Relaxed structures: Fd-3m TiW(110) [bcc (110)] on Pnma Ru2Si(010)

3 cells of TiW(110) on 2 of Ru2Si(010), with [1-1-2] along [001]; the film is strained by −4.2% and −4.9% in the plane and +5.0% along its normal. The learned potential PET-MAD placed the film on the substrate, for up to three pairs of terminations. DFT then relaxed up to 6 Å on each side of the interface, with the rest of the substrate held and the rest of the film rigid, and the same atoms of each slab alone.

The interface (48 Ru, 24 Si, 36 Ti and 36 W atoms), relaxed in r2SCAN+rVV10:
144
Lattice="0 7.3835 0 -10.5207 0 0 0 0 38.4" pbc="T T F"
Si -9.49 0.624 7.286
Ru -6.964 0.62 7.27
Si -4.23 0.624 7.286
Ru -1.704 0.62 7.27
Ru -9.592 3.071 7.27
Si -6.861 3.068 7.287
Ru -4.332 3.071 7.27
Si -1.601 3.068 7.287
Ru -7.814 5.284 7.373
Ru -2.554 5.284 7.373
Ru -10.443 5.795 7.372
Ru -5.182 5.795 7.372
Ru -6.116 4.209 9.247
Ru -0.855 4.209 9.247
Si -8.957 4.337 9.242
Si -3.696 4.337 9.242
Si -6.328 6.739 9.242
Si -1.067 6.739 9.242
Ru -8.748 6.87 9.25
Ru -3.488 6.87 9.25
Ru -5.338 1.59 9.324
Ru -0.078 1.59 9.324
Ru -7.966 2.105 9.324
Ru -2.706 2.105 9.324
Ru -7.026 0.469 11.279
Ru -1.766 0.469 11.279
Si -9.445 0.735 11.269
Si -4.185 0.735 11.269
Si -6.815 2.959 11.269
Si -1.555 2.959 11.269
Ru -9.657 3.223 11.279
Ru -4.396 3.223 11.279
Ru -7.793 5.239 11.255
Ru -2.533 5.239 11.255
Ru -10.423 5.837 11.255
Ru -5.163 5.837 11.255
Ru -5.334 1.568 13.253
Ru -0.073 1.575 13.255
Ru -7.96 2.119 13.259
Ru -2.702 2.121 13.252
Ru -6.119 4.168 13.258
Ru -0.867 4.183 13.269
Si -8.947 4.395 13.285
Si -3.669 4.409 13.277
Si -6.306 6.66 13.262
Si -1.018 6.671 13.287
Ru -8.757 6.887 13.265
Ru -3.475 6.891 13.26
Si -9.484 0.704 15.243
Si -4.208 0.734 15.216
Ru -7.814 5.225 15.25
Ru -5.189 5.811 15.219
Ru -7.02 0.493 15.27
Ru -1.748 0.516 15.282
Si -6.808 2.959 15.262
Si -1.574 2.977 15.254
Ru -9.645 3.169 15.299
Ru -4.361 3.188 15.286
Ru -2.552 5.252 15.271
Ru -10.443 5.804 15.28
Si -6.267 6.715 17.218
Si -1.183 6.662 17.24
Ru -8.741 6.823 17.232
Ru -3.613 6.857 17.216
Ru -7.965 2.046 17.328
Ru -6.106 4.226 17.283
Ru -0.845 4.178 17.274
Si -8.867 4.302 17.281
Si -3.582 4.335 17.288
Ru -0.06 1.52 17.394
Ru -5.323 1.617 17.35
Ru -2.704 2.056 17.353
Ti -10.393 5.56 19.321
Ti -7.773 5.676 19.305
Ti -7.022 3.147 19.396
W -5.145 5.595 19.415
W -2.512 5.598 19.42
W -6.169 0.642 19.541
Ti -0.921 0.633 19.523
Ti -3.54 0.723 19.455
W -9.652 3.137 19.508
Ti -4.395 3.127 19.465
W -1.745 3.128 19.501
W -8.794 0.731 19.555
Ti -0.851 4.391 21.741
Ti -10.497 1.931 21.832
Ti -7.872 1.943 21.8
W -5.245 1.918 21.814
W -2.618 1.914 21.814
W -8.731 4.4 21.783
W -6.114 4.383 21.76
Ti -3.49 4.389 21.776
W -9.624 6.831 21.79
Ti -4.351 6.818 21.762
W -1.719 6.843 21.826
Ti -6.984 6.852 21.777
W -8.745 0.697 24.141
W -6.118 0.686 24.138
Ti -3.485 0.704 24.145
Ti -4.366 3.149 24.141
W -9.617 3.158 24.143
Ti -6.983 3.164 24.135
W -1.726 3.158 24.13
Ti -10.479 5.642 24.117
Ti -7.864 5.595 24.122
W -5.23 5.616 24.119
W -2.606 5.613 24.125
Ti -0.863 0.694 24.154
Ti -10.489 1.936 26.479
Ti -7.873 1.912 26.478
W -5.241 1.916 26.478
W -2.602 1.93 26.478
W -8.748 4.377 26.478
W -6.109 4.391 26.478
Ti -3.475 4.397 26.479
Ti -0.859 4.373 26.478
Ti -4.366 6.834 26.478
W -1.734 6.838 26.478
W -9.616 6.852 26.478
Ti -6.982 6.858 26.479
W -8.739 0.698 28.826
W -6.117 0.687 28.826
Ti -3.484 0.69 28.782
Ti -0.849 0.695 28.783
W -9.624 3.148 28.826
Ti -6.991 3.151 28.782
Ti -4.356 3.156 28.783
W -1.725 3.159 28.826
Ti -10.498 5.612 28.782
Ti -7.863 5.617 28.783
W -5.232 5.62 28.826
W -2.61 5.609 28.826
W -5.235 1.912 30.99
W -2.598 1.925 30.986
W -8.741 4.373 30.99
W -6.105 4.386 30.986
W -9.612 6.847 30.986
W -1.728 6.835 30.99
Ti -10.5 1.917 31.192
Ti -7.857 1.932 31.187
Ti -3.487 4.378 31.192
Ti -0.843 4.393 31.187
Ti -6.993 6.839 31.192
Ti -4.35 6.855 31.187

The strained slab of Fd-3m TiW(110) [bcc (110)] alone (36 Ti and 36 W atoms), relaxed in r2SCAN+rVV10:
72
Lattice="0 7.3835 0 -10.5207 0 0 0 0 25.6" pbc="T T F"
Ti -3.503 0.668 6.851
Ti -0.845 0.688 6.85
Ti -7.01 3.13 6.851
Ti -4.352 3.149 6.85
Ti -10.517 5.591 6.851
Ti -7.859 5.61 6.85
W -8.736 0.69 7.111
W -6.133 0.666 7.112
W -9.639 3.127 7.112
W -1.722 3.151 7.111
W -5.229 5.612 7.111
W -2.626 5.588 7.112
Ti -10.504 1.906 9.314
Ti -7.872 1.912 9.313
W -5.235 1.92 9.29
W -2.62 1.897 9.29
W -8.742 4.381 9.29
W -6.127 4.359 9.29
Ti -3.49 4.367 9.314
Ti -0.858 4.373 9.313
W -9.634 6.82 9.29
Ti -6.997 6.828 9.314
Ti -4.365 6.834 9.313
W -1.728 6.842 9.29
W -8.749 0.675 11.633
W -6.121 0.682 11.633
Ti -3.478 0.7 11.617
Ti -0.871 0.657 11.618
W -9.627 3.143 11.633
Ti -4.378 3.118 11.618
W -1.735 3.136 11.633
Ti -6.984 3.162 11.617
Ti -10.491 5.623 11.617
Ti -7.885 5.579 11.618
W -5.242 5.597 11.633
W -2.614 5.604 11.633
Ti -10.496 1.922 13.972
Ti -7.88 1.897 13.97
W -5.248 1.902 13.97
W -2.609 1.916 13.971
W -8.755 4.363 13.97
W -6.116 4.377 13.971
Ti -3.482 4.383 13.972
Ti -0.866 4.358 13.97
W -9.623 6.838 13.971
Ti -6.989 6.844 13.972
Ti -4.373 6.819 13.97
W -1.741 6.824 13.97
W -8.746 0.683 16.319
W -6.123 0.672 16.319
Ti -3.49 0.676 16.275
Ti -0.856 0.681 16.276
W -9.63 3.134 16.319
Ti -6.997 3.137 16.275
Ti -4.362 3.142 16.276
W -1.732 3.144 16.319
Ti -10.504 5.598 16.275
Ti -7.869 5.603 16.276
W -5.239 5.606 16.319
W -2.617 5.595 16.319
W -5.241 1.898 18.483
W -2.605 1.91 18.478
W -8.748 4.359 18.483
W -6.112 4.372 18.478
W -9.619 6.833 18.478
W -1.734 6.82 18.483
Ti -10.507 1.902 18.685
Ti -7.864 1.918 18.68
Ti -3.493 4.364 18.685
Ti -0.85 4.379 18.68
Ti -7 6.825 18.685
Ti -4.357 6.84 18.68
